Relaxed structures: Pna21 ZnGeN2(100) on P63/mmc MoTe2(0001)

2 cells of ZnGeN2(100) on 6 of MoTe2(0001), with [010] along [1-100]; the film is strained by +2.6% and −4.3% in the plane and +1.1% along its normal. The learned potential PET-MAD placed the film on the substrate, for up to three pairs of terminations. DFT then relaxed up to 6 Å on each side of the interface, with the rest of the substrate held and the rest of the film rigid, and the same atoms of each slab alone.

The interface (28 Ge, 24 Mo, 56 N, 48 Te and 28 Zn atoms), relaxed in r2SCAN+rVV10:
184
Lattice="0 6.1415 0 -10.6375 0 0 0 0 60.48" pbc="T T F"
Te -8.87 1.024 7.685
Te -5.324 1.024 7.685
Te -1.778 1.024 7.685
Te -7.097 4.094 7.685
Te -3.551 4.094 7.685
Te -0.005 4.094 7.685
Mo -7.099 2.048 9.474
Mo -3.553 2.048 9.474
Mo -0.007 2.048 9.474
Mo -8.871 5.119 9.474
Mo -5.326 5.119 9.474
Mo -1.78 5.119 9.474
Te -8.87 1.024 11.268
Te -5.325 1.024 11.268
Te -1.779 1.024 11.268
Te -7.098 4.094 11.268
Te -3.552 4.094 11.268
Te -0.006 4.094 11.268
Te -7.092 2.047 14.746
Te -3.546 2.047 14.746
Te 0 2.047 14.746
Te -8.865 5.118 14.746
Te -5.319 5.118 14.746
Te -1.773 5.118 14.746
Mo -8.865 1.024 16.541
Mo -5.319 1.024 16.541
Mo -1.773 1.024 16.541
Mo -7.092 4.094 16.541
Mo -3.546 4.094 16.541
Mo 0 4.094 16.541
Te -7.092 2.047 18.337
Te -3.546 2.047 18.337
Te 0 2.047 18.337
Te -8.865 5.118 18.337
Te -5.319 5.118 18.337
Te -1.773 5.118 18.337
Te -8.865 1.024 21.866
Te -5.319 1.024 21.866
Te -1.773 1.024 21.866
Te -7.092 4.094 21.866
Te -3.546 4.094 21.866
Te 0 4.094 21.866
Mo -7.092 2.047 23.661
Mo -3.546 2.047 23.661
Mo 0 2.047 23.661
Mo -8.865 5.118 23.661
Mo -5.319 5.118 23.661
Mo -1.773 5.118 23.661
Te -8.865 1.024 25.456
Te -5.319 1.024 25.456
Te -1.773 1.024 25.456
Te -7.092 4.094 25.456
Te -3.546 4.094 25.456
Te 0 4.094 25.456
Te -7.103 2.042 28.929
Te -3.566 2.032 28.937
Te -0.025 2.046 28.914
Te -8.883 5.11 28.92
Te -5.341 5.127 28.911
Te -1.79 5.131 28.926
Mo -8.895 1.023 30.703
Mo -5.343 1.009 30.738
Mo -1.776 1.038 30.737
Mo -7.098 4.099 30.713
Mo -3.578 4.095 30.69
Mo -0.022 4.082 30.711
Te -7.13 2.044 32.489
Te -10.636 2.051 32.527
Te -3.564 2.07 32.532
Te -8.883 5.104 32.496
Te -5.327 5.106 32.516
Te -1.807 5.116 32.476
N -6.389 0.332 35.206
N -1.043 0.335 35.218
Zn -8.265 0.373 35.479
Zn -2.927 0.38 35.468
N -6.586 3.516 35.493
N -1.268 3.5 35.491
Ge -3.024 3.442 35.605
Ge -8.337 3.479 35.645
N -3.931 4.929 36.077
Ge -0.512 5.045 36.137
Ge -5.822 5.056 36.129
Zn -5.772 1.874 36.177
Zn -0.447 1.875 36.202
N -9.258 4.937 36.151
N -9.064 1.976 36.358
N -3.75 1.963 36.375
N -6.355 5.039 37.97
N -1.049 5.035 37.975
Zn -8.395 4.976 38.098
Zn -3.082 4.971 38.078
N -6.569 1.82 38.164
N -1.252 1.819 38.171
Ge -8.423 1.885 38.152
Ge -3.107 1.886 38.155
N -9.23 0.43 38.922
N -3.909 0.423 38.919
Ge -0.475 0.349 38.954
Ge -5.79 0.352 38.954
Zn -5.772 3.436 39.004
Zn -0.454 3.435 39.007
N -9.038 3.354 39.094
N -3.721 3.357 39.093
N -6.375 0.281 40.721
N -1.056 0.281 40.721
Zn -8.43 0.364 40.802
Zn -3.111 0.364 40.802
Ge -8.439 3.432 40.856
Ge -3.12 3.432 40.856
N -6.564 3.51 40.896
N -1.246 3.51 40.896
N -9.223 4.89 41.67
N -3.904 4.89 41.67
Ge -5.779 4.968 41.709
Ge -0.46 4.968 41.709
Zn -5.772 1.894 41.766
Zn -0.453 1.894 41.766
N -9.034 1.978 41.846
N -3.716 1.978 41.846
N -6.374 5.049 43.469
N -1.055 5.049 43.469
N -6.564 1.818 43.644
N -1.245 1.818 43.644
Ge -8.439 1.897 43.606
Ge -3.12 1.897 43.606
Zn -8.43 4.965 43.55
Zn -3.111 4.965 43.55
N -9.222 0.439 44.42
N -3.904 0.439 44.42
Ge -5.779 0.362 44.459
Ge -0.46 0.362 44.459
Zn -5.771 3.434 44.513
Zn -0.452 3.434 44.513
N -9.035 3.353 44.593
N -3.716 3.353 44.593
N -6.375 0.281 46.217
N -1.056 0.281 46.217
Zn -8.43 0.364 46.299
Zn -3.111 0.364 46.299
Ge -8.439 3.432 46.353
Ge -3.12 3.432 46.353
N -6.564 3.51 46.392
N -1.246 3.51 46.392
N -9.223 4.89 47.167
N -3.904 4.89 47.167
Ge -5.779 4.968 47.206
Ge -0.46 4.968 47.206
Zn -5.772 1.894 47.262
Zn -0.453 1.894 47.262
N -9.034 1.978 47.343
N -3.716 1.978 47.343
N -6.382 5.042 48.97
N -1.063 5.042 48.97
N -6.577 1.833 49.137
N -1.259 1.833 49.137
Ge -8.46 1.911 49.115
Ge -3.141 1.911 49.115
Zn -8.438 4.961 49.059
Zn -3.119 4.961 49.059
N -9.228 0.436 49.9
Ge -5.765 0.379 49.896
N -3.909 0.436 49.9
Ge -0.447 0.379 49.896
Zn -5.735 3.418 49.961
Zn -0.417 3.418 49.961
N -9.017 3.367 50.108
N -3.698 3.367 50.108
N -6.397 0.281 51.697
N -1.079 0.281 51.697
Zn -8.422 0.385 51.896
Zn -3.103 0.385 51.896
Ge -8.481 3.335 51.96
Ge -3.163 3.335 51.96
N -6.589 3.442 51.995
N -1.27 3.442 51.995
Ge -5.644 4.916 52.343
Ge -0.325 4.916 52.343
Zn -5.552 1.869 52.567
Zn -0.233 1.869 52.567
N -9.235 4.887 52.606
N -3.916 4.887 52.606
N -9.026 1.918 52.867
N -3.707 1.918 52.867

The strained slab of Pna21 ZnGeN2(100) alone (28 Ge, 56 N and 28 Zn atoms), relaxed in r2SCAN+rVV10:
112
Lattice="0 6.1415 0 -10.6375 0 0 0 0 30.72" pbc="T T F"
N -6.377 0.349 6.516
N -1.058 0.349 6.516
Zn -8.229 0.398 6.83
Zn -2.911 0.398 6.829
N -6.587 3.514 6.798
N -1.268 3.514 6.798
Ge -8.318 3.49 7.031
Ge -3 3.49 7.031
N -9.26 4.96 7.421
N -3.941 4.96 7.421
Ge -5.833 5.071 7.426
Ge -0.515 5.071 7.426
Zn -5.771 1.879 7.492
Zn -0.452 1.879 7.492
N -9.072 1.987 7.702
N -3.753 1.987 7.701
N -6.364 5.038 9.288
N -1.046 5.039 9.288
Zn -8.399 4.987 9.428
Zn -3.081 4.987 9.428
N -6.578 1.827 9.496
N -1.259 1.827 9.496
Ge -8.43 1.888 9.491
Ge -3.111 1.888 9.491
N -9.241 0.432 10.254
Ge -5.805 0.353 10.275
N -3.922 0.432 10.254
Ge -0.486 0.353 10.275
Zn -5.781 3.443 10.329
Zn -0.463 3.443 10.329
N -9.046 3.363 10.422
N -3.728 3.363 10.422
N -6.382 0.287 12.05
N -1.063 0.287 12.05
Zn -8.437 0.369 12.131
Zn -3.118 0.369 12.131
Ge -8.446 3.437 12.185
Ge -3.127 3.437 12.185
N -6.571 3.515 12.225
N -1.253 3.515 12.225
N -9.23 4.896 12.999
N -3.911 4.896 12.999
Ge -5.786 4.974 13.038
Ge -0.467 4.974 13.038
Zn -5.779 1.899 13.094
Zn -0.46 1.899 13.094
N -9.041 1.984 13.175
N -3.722 1.984 13.175
N -6.38 5.054 14.798
N -1.062 5.054 14.798
Ge -8.445 1.903 14.934
Ge -3.127 1.903 14.934
Zn -8.437 4.971 14.879
Zn -3.118 4.971 14.879
N -6.571 1.824 14.973
N -1.252 1.824 14.973
N -9.229 0.445 15.748
N -3.91 0.445 15.748
Ge -5.785 0.367 15.787
Ge -0.467 0.367 15.787
Zn -5.778 3.44 15.842
Zn -0.459 3.44 15.842
N -9.042 3.359 15.922
N -3.723 3.359 15.922
N -6.382 0.287 17.546
N -1.063 0.287 17.546
Zn -8.437 0.369 17.628
Zn -3.118 0.369 17.628
Ge -8.446 3.437 17.682
Ge -3.127 3.437 17.682
N -6.571 3.515 17.721
N -1.253 3.515 17.721
N -9.23 4.896 18.495
N -3.911 4.896 18.495
Ge -5.786 4.974 18.535
Ge -0.467 4.974 18.535
Zn -5.779 1.899 18.591
Zn -0.46 1.899 18.591
N -9.041 1.984 18.671
N -3.722 1.984 18.671
N -6.389 5.048 20.298
N -1.07 5.048 20.298
Ge -8.467 1.916 20.443
Ge -3.148 1.916 20.443
Zn -8.445 4.966 20.388
Zn -3.126 4.966 20.388
N -6.584 1.838 20.466
N -1.266 1.838 20.466
N -9.235 0.441 21.228
Ge -5.772 0.384 21.225
N -3.916 0.441 21.228
Ge -0.454 0.384 21.225
Zn -5.742 3.423 21.29
Zn -0.423 3.423 21.29
N -9.024 3.372 21.437
N -3.705 3.372 21.437
N -6.404 0.287 23.026
N -1.086 0.287 23.026
Zn -8.428 0.39 23.224
Zn -3.11 0.39 23.224
Ge -8.488 3.34 23.289
Ge -3.169 3.34 23.289
N -6.596 3.447 23.324
N -1.277 3.447 23.324
Ge -5.65 4.921 23.672
Ge -0.332 4.921 23.672
Zn -5.559 1.874 23.896
Zn -0.24 1.874 23.896
N -9.242 4.892 23.935
N -3.923 4.892 23.935
N -9.033 1.923 24.195
N -3.714 1.923 24.195
